Relaxed structures: amorphous SiO2/HfO2 with an oxide layer of 75% Cs and 25% P

Each slab has the added oxide between SiO2 below and HfO2 above. Learned potentials melted, quenched and relaxed it. DFT then relaxed only its middle, for up to 12 steps.

A slab (Cs6Hf24O104P2Si24), relaxed in r2SCAN:
160
Lattice="10.5 0 0 0 10.5 0 0 0 31" pbc="T T F"
O 2.121 7.28 5.446
O 0.8 4.905 5.462
O 0.813 2.128 5.807
O 10.127 7.461 5.817
O 3.674 9.359 5.751
O 4.831 1.484 5.855
O 3.021 3.514 5.922
Si 0.868 6.426 6.029
O 6.137 9.443 6.086
Si 1.425 3.586 6.21
O 0.05 10.174 6.22
Si 4.831 10.38 6.329
Si 3.241 7.932 6.418
Si 4.372 2.923 6.611
O 5.405 4.219 6.595
O 4.287 6.705 6.602
O 6.742 6.724 6.838
Si 9.913 8.779 6.77
Si 0.687 0.964 6.957
O 8.355 8.876 7
Si 6.857 8.357 7.082
Si 5.452 5.758 7.209
O 1.055 6.288 7.648
O 2.126 0.716 7.7
O 1.073 3.748 7.785
O 2.691 8.242 7.935
O 4.603 10.493 7.922
O 10.264 1.556 8.181
O 4.023 2.496 8.154
O 0.096 8.623 8.233
Si 1.317 7.613 8.538
Si 3.498 0.993 8.552
O 6.269 8.581 8.568
O 5.309 5.519 8.815
Si 0.381 2.865 8.94
O 9.648 3.478 9.806
O 1.587 2.623 9.977
O 3.337 0.503 10.097
O 1.536 7.62 10.121
Si 6.606 8.369 10.136
Si 5.028 5.801 10.374
O 8.05 7.666 10.387
O 3.439 5.669 10.69
O 5.507 7.323 10.74
O 8.14 1.579 10.839
O 5.425 1.619 10.937
O 6.659 9.798 10.903
O 10.152 6.091 11.066
Si 9.106 2.847 11.212
Si 6.807 0.846 11.382
O 5.682 4.675 11.367
Si 3.954 1.071 11.486
Si 0.775 7.233 11.475
Si 1.482 2.776 11.581
Si 8.96 7.107 11.593
O 10.472 2.313 11.998
O 2.723 1.926 12.123
O 8.312 3.882 12.128
O 1.709 4.271 12.131
O 10.113 8.238 12.066
Si 2.784 5.468 12.16
O 1.916 6.787 12.538
O 8.132 6.441 12.782
O 4.412 0.284 12.856
Si 5.344 4.312 12.934
O 6.879 0.949 13.026
O 3.971 5.189 13.236
O 5.007 2.795 13.371
Si 8.179 4.899 13.444
Si 5.423 1.252 13.759
O 6.561 4.783 13.865
O 9.14 4.583 14.605
Cs 9.647 1.036 14.877
Cs 5.28 7.373 15.155
O 5.576 1.037 15.34
Cs 1.506 3.873 15.534
O 3.022 0.905 15.617
P 4.281 0.527 16.354
O 4.548 9.596 16.532
O 3.295 6.126 16.734
O 10.148 2.215 17.215
Cs 6.795 3.82 17.397
O 4.534 1.306 17.673
O 3.404 3.901 17.878
Cs 2.067 8.786 17.961
P 3.275 5.437 18.075
Cs 8.319 9.44 18.579
O 1.912 5.727 18.793
O 4.448 5.89 18.975
Hf 10.247 2.454 19.066
O 1.763 1.549 19.18
O 8.238 2.012 19.187
Hf 3.696 2.376 19.304
O 5.538 2.83 20.003
O 10.172 4.176 20.285
O 6.915 5.285 20.387
O 3.084 3.998 20.539
O 0.113 9.446 20.488
O 2.982 9.413 20.564
Hf 7.071 1.72 20.718
O 6.777 10.271 20.735
O 10.293 1.459 20.814
Hf 1.549 5.437 20.835
Hf 5.012 5.501 20.98
Hf 1.582 0.389 21.057
Hf 8.702 5.621 21.112
O 3.505 1.471 21.156
O 0.074 6.687 21.299
O 3.003 6.563 21.47
O 8.229 7.555 21.478
O 5.375 7.378 21.658
Hf 10.097 8.541 22.119
O 8.21 2.187 22.2
Hf 3.459 8.442 22.152
Hf 6.746 8.874 22.19
Hf 10.066 2.837 22.323
Hf 3.086 3.005 22.365
O 1.415 1.78 22.613
O 1.421 4.338 22.587
O 4.733 4.363 22.613
O 8.831 4.639 22.715
O 1.504 9.422 22.705
O 4.953 9.676 22.785
O 8.554 9.677 22.79
O 3.229 3.186 24.378
O 6.727 3.187 24.38
O 10.228 3.182 24.382
O 3.229 8.434 24.393
O 6.727 8.435 24.394
O 10.228 8.431 24.392
O 3.229 0.46 24.581
O 6.732 0.46 24.583
O 10.229 0.454 24.586
O 3.228 5.712 24.578
O 6.734 5.712 24.583
O 10.231 5.71 24.579
Hf 1.479 4.597 24.863
Hf 4.98 4.6 24.863
Hf 8.482 4.598 24.867
Hf 1.481 9.845 24.877
Hf 4.979 9.847 24.877
Hf 8.478 9.845 24.879
Hf 3.23 1.936 25.963
Hf 6.73 1.935 25.964
Hf 10.23 1.931 25.965
Hf 3.23 7.179 25.973
Hf 6.731 7.181 25.974
Hf 10.231 7.178 25.973
O 1.482 3.226 26.334
O 4.976 3.228 26.334
O 8.476 3.224 26.336
O 1.48 8.473 26.349
O 4.978 8.473 26.349
O 1.48 0.787 26.395
O 4.98 0.789 26.394
O 8.48 0.786 26.399
O 1.479 6.032 26.394
O 4.98 6.033 26.393
O 8.485 6.031 26.397
O 8.475 8.472 26.35

A slab (Cs6Hf24O104P2Si24), relaxed in r2SCAN:
160
Lattice="10.5 0 0 0 10.5 0 0 0 30" pbc="T T F"
O 8.537 1.519 5.045
O 7.318 6.586 5.147
O 7.627 9.33 5.081
O 8.149 4.062 5.32
O 9.685 7.836 5.277
O 0.241 3.421 5.388
O 1.026 5.926 5.551
Si 9.214 2.897 5.704
O 5.529 4.662 5.692
Si 8.112 7.9 5.711
Si 7.677 0.293 5.776
O 2.837 4.144 5.939
Si 7.079 5.138 5.881
Si 0.442 7.311 6.13
O 6.146 0.677 6.209
Si 1.261 4.443 6.189
O 1.574 8.473 6.396
Si 4.309 4.074 6.617
O 4.557 2.524 6.93
O 8.451 0.153 7.193
O 9.367 2.627 7.302
O 7.882 7.853 7.332
Si 5.653 1.527 7.528
O 7.405 5.312 7.473
O 10.353 6.924 7.58
O 3.285 7.091 7.693
O 0.984 4.418 7.808
Si 2.449 8.462 7.779
Si 8.473 1.536 8.062
O 7.002 2.208 8.132
O 4.376 4.827 8.052
O 3.362 9.729 8.127
Si 7.291 6.694 8.321
O 5.745 7.101 8.47
Si 4.351 6.326 8.628
O 5.236 0.682 8.825
O 1.399 8.447 9.026
Si 10.49 7.677 9.06
Si 0.641 3.866 9.249
O 0.681 2.274 9.423
Si 4.039 10.342 9.444
O 8.946 1.128 9.569
O 9.601 4.289 9.554
O 9.322 8.725 9.558
O 7.934 6.352 9.765
O 3.76 6.342 10.107
O 10.496 6.544 10.209
O 3.151 0.802 10.338
O 1.715 4.388 10.358
Si 9.204 5.577 10.443
O 4.533 9.104 10.392
Si 10.18 1.582 10.527
O 6.884 8.711 10.653
Si 8.495 8.819 10.953
O 0.716 0.561 11.236
P 5.574 8.789 11.519
Si 2.236 0.932 11.662
O 9.68 2.542 11.724
Si 3.64 6.635 11.675
Si 2.087 4.084 11.9
O 8.924 5.029 11.924
O 5.173 7.315 11.979
O 8.867 10.027 11.992
O 2.489 2.5 12.133
O 2.589 7.742 12.134
O 8.897 7.678 12.065
O 3.293 5.148 12.318
O 5.658 9.73 12.633
Si 9.718 3.824 12.751
O 2.638 10.368 12.797
O 0.806 4.326 12.86
O 0.51 8.898 13.227
Si 9.408 8.867 13.154
Si 2.141 8.846 13.317
Cs 7.244 1.37 13.849
O 9.075 3.581 14.146
Cs 7.216 6.115 14.454
O 8.673 8.837 14.522
O 2.684 8.504 14.736
Cs 3.168 3.15 15.341
O 5.896 3 16.085
Cs 4.839 9.757 16.289
Cs 0.25 10.086 16.323
Cs 10.415 4.791 16.56
O 2.472 1.25 17.159
O 7.817 1.788 17.199
P 6.89 3.039 17.198
O 7.652 4.406 17.243
O 6.333 2.972 18.677
O 1.169 3.41 18.916
Hf 2.557 1.241 19.035
O 1.33 6.564 19.034
O 9.082 6.599 19.046
O 6.602 6.683 19.006
O 1.344 9.862 19.013
O 6.614 9.985 18.987
O 3.693 3.13 19.128
O 3.805 6.562 19.114
O 3.837 9.977 19.08
O 9.11 10.023 19.062
Hf 7.877 1.212 19.326
O 8.897 3.095 19.271
Hf 7.828 4.945 19.334
Hf 2.484 4.842 19.544
Hf 2.519 8.271 19.541
Hf 7.767 8.328 19.511
O 1.055 1.361 20.534
Hf 5.097 3.017 20.556
Hf 10.448 3.095 20.556
O 6.321 4.743 20.645
Hf 5.217 6.561 20.56
Hf 10.448 6.57 20.614
Hf 0 10.087 20.573
Hf 5.205 10.107 20.567
O 6.378 1.375 20.681
O 6.344 8.329 20.915
O 9.092 1.24 21.033
O 3.871 1.293 21.009
O 1.112 4.857 20.998
O 9.068 4.914 21.028
O 1.111 8.285 20.959
O 3.849 4.822 21.08
O 3.843 8.306 21.064
O 9.077 8.303 21.057
O 4.987 3.063 22.705
O 10.24 3.058 22.726
O 4.986 6.567 22.707
O 10.238 6.563 22.729
O 4.985 10.074 22.703
O 10.24 10.065 22.727
O 2.458 3.065 22.909
O 7.712 3.06 22.913
O 2.456 6.567 22.905
O 7.713 6.564 22.916
O 2.456 10.066 22.907
O 7.712 10.063 22.911
Hf 3.575 1.316 23.188
Hf 8.83 1.312 23.208
Hf 3.574 4.816 23.189
Hf 8.827 4.811 23.21
Hf 3.573 8.318 23.186
Hf 8.829 8.314 23.21
Hf 0.994 3.062 24.308
Hf 6.235 3.061 24.294
Hf 0.995 6.564 24.308
Hf 6.236 6.564 24.295
Hf 0.995 10.064 24.308
Hf 6.236 10.065 24.292
O 2.144 1.313 24.725
O 4.943 1.321 24.664
O 7.385 1.311 24.727
O 10.199 1.316 24.685
O 2.142 4.816 24.723
O 4.942 4.818 24.662
O 7.382 4.811 24.726
O 10.198 4.813 24.685
O 2.143 8.314 24.724
O 4.943 8.323 24.657
O 7.383 8.315 24.728
O 10.199 8.315 24.685

A slab (Cs6Hf24O104P2Si24), relaxed in r2SCAN:
160
Lattice="10.5 0 0 0 10.5 0 0 0 31" pbc="T T F"
O 0.289 7.352 5.496
O 8.168 8.371 5.495
O 5.524 9.154 5.626
O 7.539 0.433 5.655
O 8.546 5.795 5.704
O 2.95 8.216 5.701
O 7.878 3.098 6.03
Si 9.219 7.242 6.029
Si 7.068 9.426 6.096
O 3.415 0.221 6.357
O 9.895 1.526 6.423
O 10.325 4.081 6.401
Si 1.636 7.568 6.423
Si 4.06 9.236 6.356
Si 8.265 1.59 6.532
O 1.94 2.366 6.55
Si 8.732 4.411 6.523
Si 0.412 2.685 6.966
O 2.099 6.208 7.195
Si 2.875 1.327 7.401
O 9.375 7.399 7.646
O 1.203 8.597 7.612
O 7.112 9.356 7.728
O 4.313 8.902 7.907
O 4.19 2.051 8.046
O 7.849 1.303 8.11
O 8.316 4.594 8.067
Si 10.303 8.498 8.41
O 9.588 9.929 8.36
O 1.874 0.763 8.59
O 0.317 2.795 8.595
O 5.764 4.244 8.596
O 3.12 4.274 8.62
Si 2.657 5.803 8.67
Si 8.041 10.284 8.696
Si 4.426 3.384 8.949
O 3.954 6.67 9.126
Si 7.224 4.558 9.237
Si 4.084 8.274 9.349
Si 0.917 1.649 9.56
O 1.477 5.91 9.778
O 7.404 6 10.01
O 10.444 8.067 9.951
O 2.714 8.773 10.095
O 5.255 8.75 10.343
O 7.733 9.983 10.251
O 7.566 3.436 10.352
O 10.388 0.754 10.478
O 4.433 3.048 10.508
Si 0.563 6.811 10.744
O 1.725 2.102 10.939
O 9.848 5.911 11.315
O 4.713 0.659 11.448
Si 8.225 6.218 11.401
Si 2.388 8.766 11.691
Si 5.03 9.619 11.723
Si 0.875 0.958 11.811
O 8.164 7.781 11.832
Si 7.838 9.388 11.77
Si 4.582 2.248 11.941
Si 7.426 3.457 11.975
O 1.493 7.413 11.963
O 1.572 10.054 12.146
O 7.658 5.055 12.413
O 6.049 2.819 12.463
O 3.805 8.816 12.484
O 6.408 9.496 12.535
O 8.599 2.566 12.597
O 8.858 10.288 12.629
O 3.514 2.462 13.047
O 0.221 1.459 13.183
Cs 1.632 4.268 13.241
Si 9.082 1.238 13.435
O 8.628 1.197 14.918
Cs 9.897 8.834 15.705
Cs 9.135 4.009 15.985
O 7.418 6.167 16.861
Cs 4.46 6.028 17.032
Cs 7.131 0.743 17.325
O 0.143 0.519 17.449
O 0.834 6.692 17.416
O 1.467 4.332 18.043
P 0.701 5.603 18.435
O 8.908 8.537 18.431
Hf 7.742 6.899 18.54
P 0.269 1.438 18.614
O 9.649 2.512 18.64
O 9.682 5.351 18.814
O 6.01 7.914 18.767
Cs 2.137 8.989 18.845
O 1.691 1.937 18.879
O 1.379 5.862 19.831
O 4.141 2.492 19.89
O 10.497 0.564 19.969
Hf 2.359 3.641 20.022
O 7.244 5.265 19.992
O 7.317 2.668 20.081
O 4.04 5.047 20.078
O 4.291 10.163 20.114
O 7.393 10.433 20.114
Hf 9.054 3.778 20.304
Hf 9.218 9.333 20.265
Hf 5.879 9.057 20.44
Hf 5.617 3.647 20.562
O 0.466 3.405 20.74
O 7.832 7.928 20.827
O 10.493 8.026 20.876
Hf 3.921 0.967 21.603
O 5.495 7.451 21.632
Hf 7.436 1.201 21.727
O 2.413 2.38 21.681
Hf 3.875 6.248 21.748
Hf 0.775 6.496 21.733
O 2.456 7.548 21.707
Hf 0.58 1.486 21.825
Hf 7.302 6.305 21.762
O 9.093 2.403 21.886
O 9.187 5.325 21.93
O 5.633 2.26 21.99
O 2.127 0 22.17
O 2.251 4.985 22.172
O 5.725 4.95 22.192
O 5.796 10.239 22.224
O 9.161 10.328 22.16
O 0.463 0.954 23.831
O 3.964 0.959 23.832
O 7.46 0.956 23.831
O 0.465 6.205 23.829
O 3.956 6.208 23.827
O 7.463 6.205 23.829
O 0.463 3.676 24.018
O 3.962 3.681 24.022
O 7.463 3.679 24.022
O 0.463 8.929 24.02
O 3.963 8.933 24.023
O 7.462 8.929 24.021
Hf 2.212 4.799 24.311
Hf 5.712 4.797 24.31
Hf 9.214 4.796 24.311
Hf 2.213 10.049 24.314
Hf 5.713 10.05 24.315
Hf 9.213 10.047 24.313
Hf 0.463 2.212 25.413
Hf 3.962 2.214 25.415
Hf 7.462 2.212 25.414
Hf 0.463 7.461 25.412
Hf 3.961 7.462 25.411
Hf 7.462 7.462 25.41
O 2.213 0.921 25.786
O 5.713 0.922 25.787
O 9.212 0.92 25.783
O 2.21 3.363 25.84
O 5.712 3.364 25.84
O 9.214 3.363 25.841
O 2.212 6.17 25.785
O 5.708 6.172 25.778
O 9.214 6.17 25.781
O 2.211 8.612 25.841
O 5.713 8.612 25.84
O 9.212 8.611 25.84

A slab (Cs6Hf24O104P2Si24), relaxed in r2SCAN:
160
Lattice="10.5 0 0 0 10.5 0 0 0 31" pbc="T T F"
O 8.62 4.161 5.5
O 5.714 4.137 5.692
O 0.747 5.16 5.657
O 2.702 7.331 5.785
O 5.277 7.773 5.971
O 3.892 2.138 6.12
O 7.341 6.293 6.109
Si 7.195 4.681 6.17
Si 10.064 4.243 6.319
O 3.81 9.864 6.297
O 3.202 4.806 6.408
Si 2.022 5.938 6.374
Si 4.367 3.67 6.542
Si 3.845 8.242 6.539
O 0.061 2.708 6.668
Si 6.628 7.547 6.825
O 7.486 8.92 6.757
O 9.301 0.423 6.938
Si 3.911 0.792 7.077
Si 8.727 9.537 7.589
O 7.202 4.192 7.708
O 9.757 8.275 7.671
Si 9.943 1.676 7.793
O 9.688 4.899 7.771
O 1.394 6.51 7.757
O 2.667 0.768 8.088
O 5.21 1.019 8.073
O 4.679 3.568 8.132
O 3.847 7.892 8.143
O 6.277 7.185 8.392
Si 0.535 7.675 8.477
Si 8.517 4.153 8.627
O 8.979 2.593 8.744
O 1.433 8.998 8.721
O 0.371 0.977 8.924
O 8.257 10.079 9.039
Si 1.675 0.043 9.125
Si 5.148 2.332 9.06
Si 4.896 7.31 9.25
O 6.546 2.572 9.826
O 4.274 5.944 9.93
O 10.454 7.154 9.911
O 8.392 4.845 10.08
O 4.014 2.167 10.186
Cs 1.386 4.149 10.195
O 5.4 8.231 10.452
O 2.178 0.082 10.634
Si 8.452 10.315 10.624
O 9.767 9.486 11.048
O 8.466 1.347 11.133
O 8.035 7.564 11.105
Si 9.674 7.864 11.185
Si 7.091 2.19 11.328
O 7.107 9.882 11.401
Si 4.644 5.525 11.5
O 6.258 5.587 11.52
Si 6.627 8.351 11.52
Si 7.748 4.967 11.601
Si 4.269 2.357 11.784
O 4.175 4.008 11.944
O 5.747 1.758 12.137
O 7.613 3.454 12.138
Si 2.51 10.458 12.264
O 3.699 9.333 12.389
O 3.946 6.604 12.45
O 10.374 7.368 12.528
O 3.167 1.518 12.565
O 0.676 4.801 12.781
O 8.609 5.614 12.753
O 5.977 8.114 12.965
Si 10.148 5.89 13.246
Si 4.315 8.065 13.236
O 1.297 10.282 13.207
Cs 0.045 2.082 13.97
O 3.93 7.973 14.74
O 10.133 6.043 14.867
Cs 2.767 5.234 14.981
O 7.827 5.876 15.984
O 9.147 8.06 16.024
Cs 1.277 9.235 15.979
P 9.162 6.565 16.081
O 1.098 3.209 16.522
Cs 6.296 8.438 16.468
Cs 8.337 3.094 16.668
O 9.968 6.017 17.305
O 10.042 0.75 17.404
P 1.599 3.489 17.884
O 2.707 4.561 17.912
O 2.024 2.234 18.737
O 0.553 4.047 18.943
O 4.863 7.014 19.15
Hf 9.774 0.411 19.182
O 8.06 1.741 19.221
O 8.155 7 19.209
O 8.065 9.711 19.244
O 4.806 1.736 19.264
O 8.2 4.495 19.306
Hf 9.9 5.859 19.339
O 1.361 6.782 19.265
O 4.74 9.776 19.273
O 1.342 9.911 19.32
O 4.931 4.529 19.373
Hf 3.211 5.856 19.518
Hf 3.09 0.529 19.665
Hf 6.468 0.571 19.749
Hf 6.553 5.795 19.729
O 10.152 1.93 20.633
Hf 1.244 8.368 20.735
Hf 1.211 3.128 20.813
Hf 4.768 3.117 20.778
Hf 8.315 3.107 20.755
Hf 4.778 8.381 20.784
Hf 8.287 8.38 20.779
O 10.01 7.227 20.88
O 3.075 7.282 21.009
O 2.952 1.95 21.092
O 2.908 4.524 21.061
O 6.497 7.232 21.133
O 6.502 1.999 21.16
O 10.06 4.48 21.214
O 9.976 9.68 21.195
O 6.569 4.492 21.29
O 3.061 9.77 21.26
O 6.48 9.761 21.28
O 1.258 3.344 22.899
O 4.756 3.35 22.897
O 8.265 3.344 22.899
O 1.261 8.594 22.907
O 4.76 8.598 22.905
O 8.269 8.593 22.908
O 1.257 0.622 23.102
O 4.758 0.624 23.096
O 8.261 0.62 23.101
O 1.259 5.872 23.1
O 4.761 5.876 23.092
O 8.261 5.873 23.097
Hf 3.01 4.762 23.381
Hf 6.51 4.763 23.38
Hf 10.01 4.759 23.385
Hf 3.007 10.01 23.389
Hf 6.508 10.011 23.389
Hf 10.01 10.008 23.393
Hf 1.258 2.099 24.487
Hf 4.757 2.099 24.481
Hf 8.259 2.097 24.485
Hf 1.261 7.345 24.491
Hf 4.762 7.346 24.487
Hf 8.263 7.344 24.49
O 3.009 0.954 24.912
O 6.506 0.953 24.909
O 10.007 0.951 24.915
O 3.007 3.394 24.855
O 6.507 3.393 24.851
O 10.008 3.393 24.861
O 3.014 6.199 24.909
O 6.511 6.2 24.908
O 10.01 6.198 24.913
O 3.009 8.642 24.863
O 6.512 8.642 24.861
O 10.014 8.64 24.87

A slab (Cs6Hf24O104P2Si24), relaxed in r2SCAN:
160
Lattice="10.5 0 0 0 10.5 0 0 0 30" pbc="T T F"
O 6.755 5.609 5.094
O 3.919 6.022 5.085
O 9.316 6.219 5.102
O 10.026 8.776 5.101
O 8.464 3.611 5.269
O 1.366 6.71 5.267
O 8.96 0.891 5.483
Si 8.218 5.173 5.668
Si 10.4 7.28 5.669
O 2.693 2.35 5.781
O 5.055 3.831 5.835
Si 5.292 5.45 5.768
O 0.951 0.298 5.949
Si 9.948 10.167 5.951
Si 2.692 6.386 6.119
Si 8.991 2.382 6.188
O 4.995 1.237 6.476
Si 1.38 1.749 6.547
Si 4.161 2.634 6.453
O 0.071 2.704 6.46
O 3.12 7.67 7.013
O 5.401 6.365 7.135
O 5.299 9.043 7.087
O 2.547 5.173 7.212
O 8.339 5.241 7.287
O 10.437 7.407 7.299
O 9.418 9.768 7.449
O 8.08 2.36 7.542
Si 5.199 0.071 7.602
Si 4.609 7.704 7.67
O 3.86 3.095 7.975
O 1.715 1.569 8.11
O 6.625 0.3 8.309
Si 9.597 8.398 8.299
Si 3.162 4.442 8.54
O 3.906 0.121 8.58
O 8.208 7.57 8.568
Si 8.342 5.941 8.727
Si 7.555 1.507 8.82
Si 2.692 1.007 9.25
O 4.958 7.507 9.29
O 1.774 4.353 9.394
O 9.72 5.446 9.401
O 6.941 5.507 9.409
O 4.279 5.081 9.493
O 8.796 0.88 9.659
O 10.3 8.669 9.708
O 6.612 2.31 9.903
Si 5.502 6.04 9.886
Si 0.664 5.261 10.147
O 1.766 10.469 10.055
O 3.128 2.105 10.359
O 1.302 6.723 10.458
Si 0.273 7.87 11.079
Si 9.018 1.287 11.211
O 9.187 2.859 11.245
Si 6.345 2.047 11.504
O 5.707 6.022 11.522
O 0.359 4.626 11.583
Si 1.296 10.436 11.594
O 10.273 0.488 11.848
O 4.964 1.294 11.898
O 7.572 1.035 11.992
Si 3.419 1.976 11.993
O 9.64 7.419 12.03
Cs 4.501 8.847 11.99
O 1.309 8.866 11.951
O 8.241 5.103 12.065
O 6.265 3.472 12.254
Si 9.504 4.068 12.306
Si 6.692 5.021 12.408
O 2.43 0.697 12.467
O 3.281 3.19 12.944
O 9.778 3.677 13.789
Cs 1.759 5.513 13.789
Cs 8.482 9.095 13.886
O 6.504 5.443 13.987
O 5.741 7.819 14.484
P 5.687 6.399 14.944
O 4.347 5.808 15.229
Cs 3.444 3.237 16.203
O 6.507 6.247 16.348
O 8.76 7.431 16.264
Cs 2.871 8.02 16.345
Cs 9.137 4.244 16.356
P 7.543 7.272 17.084
O 1.454 5.441 17.211
O 6.769 8.565 17.398
O 7.753 6.504 18.422
Hf 1.178 5.398 19.043
O 2.267 0.178 19.145
O 5.011 0.282 19.136
O 7.496 0.33 19.134
O 2.328 3.447 19.066
O 7.535 3.628 19.131
O 2.451 7.498 19.065
O 10.3 0.174 19.234
O 10.334 3.643 19.167
O 5.051 3.684 19.157
O 10.425 7.225 19.229
O 5.271 7.173 19.264
Hf 6.235 9.133 19.325
Hf 6.29 5.339 19.515
Hf 1.099 1.906 19.622
Hf 6.376 1.976 19.631
Hf 1.128 8.957 19.659
O 7.82 8.747 20.506
Hf 8.894 0.159 20.648
Hf 3.628 3.689 20.649
O 2.612 5.467 20.614
Hf 3.719 7.218 20.64
Hf 3.661 0.197 20.703
Hf 8.977 3.72 20.668
Hf 9.085 7.096 20.701
O 7.763 5.511 20.844
O 7.795 1.95 21.031
O 2.506 1.914 21.054
O 2.516 8.97 21.096
O 5.059 9.015 21.082
O 5.043 1.939 21.156
O 10.28 1.939 21.156
O 5.06 5.39 21.152
O 10.278 5.399 21.152
O 10.261 8.93 21.192
O 3.885 0.183 22.819
O 9.135 0.188 22.816
O 3.889 3.684 22.819
O 9.138 3.689 22.818
O 3.89 7.189 22.822
O 9.142 7.181 22.819
O 1.16 0.183 23.012
O 6.409 0.184 23.015
O 1.163 3.684 23.014
O 6.413 3.685 23.013
O 1.168 7.183 23.013
O 6.416 7.182 23.015
Hf 0.046 1.934 23.3
Hf 5.295 1.934 23.302
Hf 0.048 5.434 23.303
Hf 5.299 5.433 23.303
Hf 0.048 8.931 23.299
Hf 5.296 8.932 23.304
Hf 2.631 0.182 24.401
Hf 7.88 0.184 24.401
Hf 2.631 3.681 24.403
Hf 7.883 3.684 24.402
Hf 2.634 7.182 24.404
Hf 7.885 7.182 24.403
O 1.482 1.931 24.829
O 3.922 1.933 24.771
O 6.732 1.935 24.83
O 9.173 1.936 24.769
O 1.484 5.434 24.832
O 3.926 5.431 24.772
O 6.736 5.433 24.832
O 9.176 5.433 24.774
O 1.484 8.931 24.828
O 3.926 8.934 24.776
O 6.734 8.932 24.829
O 9.175 8.935 24.767

A slab (Cs6Hf24O104P2Si24), relaxed in r2SCAN:
160
Lattice="10.5 0 0 0 10.5 0 0 0 31" pbc="T T F"
O 10.116 6.56 5.542
O 10.09 9.16 5.472
O 9.346 1.275 5.557
O 9.196 4.045 5.688
O 2.081 8.043 5.782
Si 0.441 7.893 6.054
O 7.469 5.895 6.222
Si 9.2 10.285 6.248
Si 9.087 5.543 6.333
O 7.614 9.796 6.345
O 4.703 9.292 6.372
O 5.853 1.203 6.539
Si 9.341 2.633 6.477
O 4.55 5.86 6.529
Si 3.198 8.731 6.854
Si 6.062 10.117 6.884
O 5.995 3.833 7
Si 6.083 5.442 6.996
O 0.166 2.857 7.379
O 2.293 9.936 7.448
Si 6.465 2.39 7.482
O 8.076 2.392 7.457
Si 3.392 6.002 7.73
O 0.282 7.858 7.695
O 10.027 10.475 7.653
O 1.754 5.787 7.797
O 9.614 5.577 7.91
O 3.493 7.612 8.007
Si 1.002 10.329 8.348
O 6.267 6.156 8.439
Si 0.398 6.431 8.506
O 6.15 9.936 8.5
O 3.85 4.76 8.7
O 1.461 1.271 8.929
Si 0.568 2.601 8.921
O 6.029 2.026 8.999
O 1.498 3.77 9.534
O 0.956 9.365 9.639
Si 6.322 0.574 9.664
O 9.738 2.419 9.819
Si 3.093 3.861 9.829
Si 6.419 6.271 10.047
O 3.611 2.362 10.129
O 0.459 6.553 10.119
O 7.816 0.52 10.28
O 6.202 4.733 10.56
O 7.841 6.736 10.692
O 5.387 7.303 10.709
O 5.173 0.426 10.81
O 3.084 8.112 10.791
Si 1.902 9.19 10.916
Si 8.858 1.634 10.958
Si 3.766 1.146 11.192
O 3.328 4.672 11.178
O 2.51 0.138 11.29
O 7.774 2.764 11.492
Si 0.506 6.899 11.726
Si 6.856 4.013 11.841
Si 4.36 7.888 11.832
O 0.93 8.454 12.015
O 9.692 1.106 12.171
Si 8.036 6.65 12.35
O 1.486 5.862 12.538
O 9.656 6.659 12.517
Si 3.02 5.362 12.567
O 3.723 1.773 12.701
O 7.719 5.057 12.715
O 5.656 3.518 12.794
O 4.014 6.575 12.824
O 4.558 9.08 12.824
O 7.294 7.613 13.318
Cs 7.121 10.397 13.376
Si 4.346 3.008 13.514
Cs 10.158 3.48 13.665
O 3.237 4.2 13.716
Cs 1.831 10.146 14.514
O 4.801 2.466 14.947
Cs 5.216 7.687 15.464
O 6.524 1.167 16.211
O 4.116 0.471 16.262
P 5.077 1.664 16.259
O 4.769 2.693 17.346
O 9.201 0.223 17.368
O 1.8 1.132 17.675
Cs 9.28 7.041 17.731
O 2.756 8.74 17.661
Hf 7.318 0.14 17.962
Cs 2.175 4.12 18.225
O 6.885 8.697 18.227
Hf 3.413 0.024 18.261
O 5.405 0.477 18.613
Hf 0.142 0.865 18.625
O 7.29 2.433 18.743
O 9.716 2.938 18.672
Hf 5.251 2.503 19.447
O 0.695 9.537 19.382
P 8.451 3.194 19.485
O 0.886 6.303 19.505
Hf 2.208 7.917 19.459
O 8.043 4.671 19.642
O 3.526 1.52 19.926
O 4.588 4.231 19.909
O 3.591 6.643 19.851
O 7.857 10.425 19.907
O 3.73 9.404 20.032
Hf 6.808 8.555 20.259
O 0.439 1.287 20.525
O 8.373 7.475 20.606
O 8.529 2.592 20.904
O 5.919 6.975 21.082
O 5.846 1.76 21.225
Hf 4.353 5.596 21.319
Hf 4.232 0.313 21.411
O 1.325 7.991 21.403
Hf 0.64 10.075 21.41
Hf 7.678 5.763 21.486
Hf 0.785 6.077 21.508
Hf 7.688 0.915 21.636
O 6.105 9.829 21.878
O 2.431 5.028 21.951
O 9.538 5.136 21.994
O 6.088 4.671 22.08
O 9.269 10.074 22.099
O 2.485 10.298 22.148
O 0.716 0.793 23.689
O 4.227 0.788 23.694
O 7.727 0.792 23.691
O 0.711 6.041 23.686
O 4.227 6.038 23.688
O 7.715 6.043 23.689
O 0.716 3.517 23.88
O 4.219 3.512 23.878
O 7.717 3.516 23.882
O 0.722 8.767 23.876
O 4.224 8.764 23.881
O 7.723 8.766 23.886
Hf 2.468 4.631 24.167
Hf 5.968 4.635 24.172
Hf 9.465 4.635 24.17
Hf 2.473 9.883 24.173
Hf 5.975 9.883 24.175
Hf 9.472 9.887 24.173
Hf 4.22 2.05 25.273
Hf 7.719 2.05 25.273
Hf 0.717 2.05 25.271
Hf 0.719 7.301 25.266
Hf 4.221 7.297 25.27
Hf 7.721 7.298 25.274
O 2.47 0.758 25.64
O 5.976 0.759 25.644
O 9.472 0.759 25.647
O 2.469 6.008 25.632
O 5.97 6.008 25.646
O 9.466 6.009 25.642
O 2.468 3.199 25.698
O 5.965 3.201 25.701
O 9.467 3.202 25.7
O 2.47 8.448 25.698
O 5.97 8.45 25.703
O 9.475 8.45 25.7
